Relaxed structures: Ti2W5

The amount of Ta in Ti2W5 was varied, by putting it in place of one W atom (next to 6 Ti and 8 W) in cells of 49, 28 and 7 atoms. In each cell the atoms and the lattice relaxed.

Ti2W5 (R-3m), relaxed in PBEsol (our DFT code):
{"group": "R-3m", "cell": {"a": 4.448, "c": 19.053}, "sites": [["Ti", "6c", 0, 0, 0.4267], ["W", "3a", 0, 0, 0], ["W", "6c", 0, 0, 0.1452], ["W", "6c", 0, 0, 0.2847]]}

Ti2W5 (R-3m), relaxed in LDA (GPAW):
{"group": "R-3m", "cell": {"a": 4.41, "c": 18.915}, "sites": [["Ti", "6c", 0, 0, 0.4268], ["W", "3a", 0, 0, 0], ["W", "6c", 0, 0, 0.1452], ["W", "6c", 0, 0, 0.2848]]}

Ti2W5 (R-3m), relaxed in r2SCAN+SOC (our DFT code):
{"group": "R-3m", "cell": {"a": 4.48, "c": 19.137}, "sites": [["Ti", "6c", 0, 0, 0.4265], ["W", "3a", 0, 0, 0], ["W", "6c", 0, 0, 0.1456], ["W", "6c", 0, 0, 0.2846]]}

Ti2W5 (R-3m), relaxed in HSE06 (our DFT code):
{"group": "R-3m", "cell": {"a": 4.476, "c": 19.087}, "sites": [["Ti", "6c", 0, 0, 0.4262], ["W", "3a", 0, 0, 0], ["W", "6c", 0, 0, 0.1459], ["W", "6c", 0, 0, 0.2844]]}

Ti2W5 (R-3m), relaxed in HSEsol (our DFT code):
{"group": "R-3m", "cell": {"a": 4.444, "c": 18.975}, "sites": [["Ti", "6c", 0, 0, 0.4262], ["W", "3a", 0, 0, 0], ["W", "6c", 0, 0, 0.1458], ["W", "6c", 0, 0, 0.2844]]}

Ti2W5 (R-3m), relaxed in optB88-vdW (CP2K):
{"group": "R-3m", "cell": {"a": 4.489, "c": 19.234}, "sites": [["Ti", "6c", 0, 0, 0.4267], ["W", "3a", 0, 0, 0], ["W", "6c", 0, 0, 0.1454], ["W", "6c", 0, 0, 0.2848]]}

Ta substituting for W (next to 6 Ti and 8 W) in Ti2W5 (R-3m), 2.86% Ta, relaxed in r2SCAN (our DFT code):
{"group": "R-3", "cell": {"a": 11.871, "c": 19.142}, "sites": [["Ta", "3a", 0, 0, 0], ["Ti", "6c", 0, 0, 0.4265], ["Ti", "18f", 0.0475, 0.8095, 0.0929], ["Ti", "18f", 0.0476, 0.8092, 0.2403], ["W", "6c", 0, 0, 0.1469], ["W", "6c", 0, 0, 0.2847], ["W", "18f", 0.0473, 0.8092, 0.8121], ["W", "18f", 0.0474, 0.8096, 0.6666], ["W", "18f", 0.0476, 0.8098, 0.521], ["W", "18f", 0.0477, 0.8097, 0.3822], ["W", "18f", 0.048, 0.8075, 0.9507]]}

Ta substituting for W (next to 6 Ti and 8 W) in Ti2W5 (R-3m), 2.86% Ta, relaxed in PBEsol (our DFT code):
{"group": "R-3", "cell": {"a": 11.788, "c": 19.046}, "sites": [["Ta", "3a", 0, 0, 0], ["Ti", "6c", 0, 0, 0.4267], ["Ti", "18f", 0.0475, 0.2381, 0.0932], ["Ti", "18f", 0.0476, 0.2383, 0.24], ["W", "6c", 0, 0, 0.1463], ["W", "6c", 0, 0, 0.2848], ["W", "18f", 0.0473, 0.2381, 0.8117], ["W", "18f", 0.0474, 0.2378, 0.6667], ["W", "18f", 0.0476, 0.2378, 0.5214], ["W", "18f", 0.0477, 0.238, 0.3821], ["W", "18f", 0.0479, 0.2403, 0.9509]]}

Ta substituting for W (next to 6 Ti and 8 W) in Ti2W5 (R-3m), 2.86% Ta, relaxed in r2SCAN+SOC (our DFT code):
{"group": "R-3", "cell": {"a": 11.873, "c": 19.142}, "sites": [["Ta", "3a", 0, 0, 0], ["Ti", "6c", 0, 0, 0.4266], ["Ti", "18f", 0.0475, 0.2379, 0.093], ["Ti", "18f", 0.0475, 0.2383, 0.2402], ["W", "6c", 0, 0, 0.1469], ["W", "6c", 0, 0, 0.2848], ["W", "18f", 0.0473, 0.2381, 0.8121], ["W", "18f", 0.0474, 0.2378, 0.6666], ["W", "18f", 0.0476, 0.2378, 0.521], ["W", "18f", 0.0477, 0.238, 0.3822], ["W", "18f", 0.048, 0.2405, 0.9507]]}

Ta substituting for W (next to 6 Ti and 8 W) in Ti2W5 (R-3m), 2.86% Ta, relaxed in HSE06 (our DFT code):
{"group": "R-3", "cell": {"a": 11.865, "c": 19.092}, "sites": [["Ta", "3a", 0, 0, 0], ["Ti", "6c", 0, 0, 0.4262], ["Ti", "18f", 0.0473, 0.8096, 0.0926], ["Ti", "18f", 0.0475, 0.8091, 0.2405], ["W", "6c", 0, 0, 0.1473], ["W", "6c", 0, 0, 0.2845], ["W", "18f", 0.0473, 0.8092, 0.8124], ["W", "18f", 0.0474, 0.8096, 0.6666], ["W", "18f", 0.0476, 0.8098, 0.5206], ["W", "18f", 0.0477, 0.8097, 0.3825], ["W", "18f", 0.048, 0.8073, 0.9504]]}

Ta substituting for W (next to 6 Ti and 8 W) in Ti2W5 (R-3m), 5% Ta, relaxed in r2SCAN (our DFT code):
{"group": "R-3m", "cell": {"a": 8.987, "c": 19.136}, "sites": [["Ta", "3a", 0, 0, 0], ["Ti", "6c", 0, 0, 0.4266], ["Ti", "18h", 0.0008, 0.5004, 0.5735], ["W", "6c", 0, 0, 0.1469], ["W", "6c", 0, 0, 0.2843], ["W", "9e", 0, 0.5, 0], ["W", "18h", 0, 0.5, 0.8543], ["W", "18h", 0.0034, 0.5017, 0.2843]]}

Ta substituting for W (next to 6 Ti and 8 W) in Ti2W5 (R-3m), 5% Ta, relaxed in PBEsol (our DFT code):
{"group": "R-3m", "cell": {"a": 8.925, "c": 19.031}, "sites": [["Ta", "3a", 0, 0, 0], ["Ti", "6c", 0, 0, 0.4267], ["Ti", "18h", 0.0005, 0.5003, 0.5733], ["W", "6c", 0, 0, 0.1464], ["W", "6c", 0, 0, 0.2845], ["W", "9e", 0, 0.5, 0], ["W", "18h", 0, 0.5, 0.8547], ["W", "18h", 0.0031, 0.5016, 0.2844]]}

Ta substituting for W (next to 6 Ti and 8 W) in Ti2W5 (R-3m), 5% Ta, relaxed in r2SCAN+SOC (our DFT code):
{"group": "R-3m", "cell": {"a": 8.985, "c": 19.145}, "sites": [["Ta", "3a", 0, 0, 0], ["Ti", "6c", 0, 0, 0.4266], ["Ti", "18h", 0.0008, 0.5004, 0.5735], ["W", "6c", 0, 0, 0.1468], ["W", "6c", 0, 0, 0.2844], ["W", "9e", 0, 0.5, 0], ["W", "18h", 0.0001, 0.5, 0.8544], ["W", "18h", 0.0033, 0.5017, 0.2842]]}

Ta substituting for W (next to 6 Ti and 8 W) in Ti2W5 (R-3m), 5% Ta, relaxed in HSE06 (our DFT code):
{"group": "R-3m", "cell": {"a": 8.974, "c": 19.127}, "sites": [["Ta", "3a", 0, 0, 0], ["Ti", "6c", 0, 0, 0.4265], ["Ti", "18h", 0.0013, 0.5006, 0.5738], ["W", "6c", 0, 0, 0.1474], ["W", "6c", 0, 0, 0.2842], ["W", "9e", 0, 0.5, 0], ["W", "18h", 0.0001, 0.5, 0.8539], ["W", "18h", 0.0037, 0.5019, 0.284]]}

Ta substituting for W (next to 6 Ti and 8 W) in Ti2W5 (R-3m), 20% Ta, relaxed in r2SCAN (our DFT code):
7
Lattice="-4.5206 0 0 2.2603 -3.915 0 2.2603 1.305 6.4195" pbc="T T T"
Ta 0 0 0
W 0 -2.61 0.973
Ti -2.26 -1.305 1.784
W 0 0 2.834
W 0 -2.61 3.586
Ti 2.26 -1.305 4.635
W 0 0 5.446

Ta substituting for W (next to 6 Ti and 8 W) in Ti2W5 (R-3m), 20% Ta, relaxed in PBEsol (our DFT code):
7
Lattice="-4.4891 0 0 2.2445 -3.8876 0 2.2445 1.2959 6.3757" pbc="T T T"
Ta 0 0 0
W 0 -2.592 0.96
Ti -2.245 -1.296 1.781
W 0 0 2.804
W 0 -2.592 3.572
Ti 2.245 -1.296 4.595
W 0 0 5.416

Ta substituting for W (next to 6 Ti and 8 W) in Ti2W5 (R-3m), 20% Ta, relaxed in LDA (GPAW):
7
Lattice="-4.4462 0 0 2.2231 -3.8505 0 2.2231 1.2835 6.3356" pbc="T T T"
Ta 0 0 0
W 0 -2.567 0.951
Ti -2.223 -1.283 1.773
W 0 0 2.786
W 0 -2.567 3.55
Ti 2.223 -1.283 4.563
W 0 0 5.384

Ta substituting for W (next to 6 Ti and 8 W) in Ti2W5 (R-3m), 20% Ta, relaxed in r2SCAN+SOC (our DFT code):
7
Lattice="-4.5198 0 0 2.2599 -3.9143 0 2.2599 1.3048 6.4228" pbc="T T T"
Ta 0 0 0
W 0 -2.61 0.974
Ti -2.26 -1.305 1.786
W 0 0 2.835
W 0 -2.61 3.588
Ti 2.26 -1.305 4.637
W 0 0 5.449

Ta substituting for W (next to 6 Ti and 8 W) in Ti2W5 (R-3m), 20% Ta, relaxed in HSE06 (our DFT code):
7
Lattice="-4.5176 0 0 2.2588 -3.9124 0 2.2588 1.3041 6.4162" pbc="T T T"
Ta 0 0 0
W 0 -2.608 0.983
Ti -2.259 -1.304 1.774
W 0 0 2.843
W 0 -2.608 3.573
Ti 2.259 -1.304 4.643
W 0 0 5.433

Ta substituting for W (next to 6 Ti and 8 W) in Ti2W5 (R-3m), 20% Ta, relaxed in HSEsol (our DFT code):
7
Lattice="-4.4845 0 0 2.2422 -3.8837 0 2.2422 1.2946 6.3723" pbc="T T T"
Ta 0 0 0
W 0 -2.589 0.974
Ti -2.242 -1.295 1.765
W 0 0 2.818
W 0 -2.589 3.554
Ti 2.242 -1.295 4.608
W 0 0 5.398

Ta substituting for W (next to 6 Ti and 8 W) in Ti2W5 (R-3m), 20% Ta, relaxed in optB88-vdW (CP2K):
7
Lattice="-4.5291 0 0 2.2646 -3.9224 0 2.2646 1.3075 6.4421" pbc="T T T"
Ta 0 0 0
W 0 -2.615 0.969
Ti -2.265 -1.307 1.798
W 0 0 2.837
W 0 -2.615 3.605
Ti 2.265 -1.307 4.644
W 0 0 5.473
